Relaxed surfaces of Ba8Hf3Ta4O24 (P-3m1)

Miller indices refer to the conventional cell with roughly a = 5.8 Å, c = 19.1 Å. A slab's termination, or an adsorbate's site, needn't be the most stable one. Unless it was free, the lattice is the bulk crystal's, which may come from another functional.

A (0001) slab (8 Ba, 3 Hf, 24 O and 4 Ta atoms), relaxed in r2SCAN:
39
Lattice="5.8453 0 0 -2.9226 5.0622 0 0 0 33.2447" pbc="T T F"
Ba 0 3.375 8.145
O 1.413 0.816 8.417
O 4.432 0.816 8.417
O 2.923 3.431 8.417
Ta 0 0 9.268
Ba 2.923 1.687 10.401
O 0 1.724 10.728
O -1.429 4.2 10.728
O 1.429 4.2 10.728
Ta 0 3.375 11.785
Ba 0 0 12.974
O -1.412 2.559 13.021
O 1.412 2.559 13.021
O 0 5.006 13.021
Hf 2.923 1.687 14.193
O 1.467 0.847 15.41
O 4.378 0.847 15.41
Ba 0 3.375 15.416
O 2.923 3.368 15.41
Hf 0 0 16.622
O 0 1.694 17.835
Ba 2.923 1.687 17.828
O -1.456 4.215 17.835
O 1.456 4.215 17.835
Hf 0 3.375 19.052
O 2.923 0.057 20.224
O 1.51 2.503 20.224
O 4.335 2.503 20.224
Ba 0 0 20.271
Ta 2.923 1.687 21.459
O 1.493 0.862 22.517
O 4.352 0.862 22.517
O 2.923 3.338 22.517
Ba 0 3.375 22.844
Ta 0 0 23.977
O 0 1.632 24.828
O -1.51 4.246 24.828
O 1.51 4.246 24.828
Ba 2.923 1.687 25.1
